Relaxed structures from a DFT study of the gas-phase abstraction CuI + H → Cu + HI

They can include metastable forms and fragments. Learned potentials proposed many of the starting structures.

The reactants' complex (1 Cu, 1 H and 1 I atoms, doublet), relaxed in ωB97X-D3(BJ):
3
pbc="F F F"
Cu 0.255 0.013 0.537
I -0.303 -1.499 -1.229
H 0.048 1.486 0.692
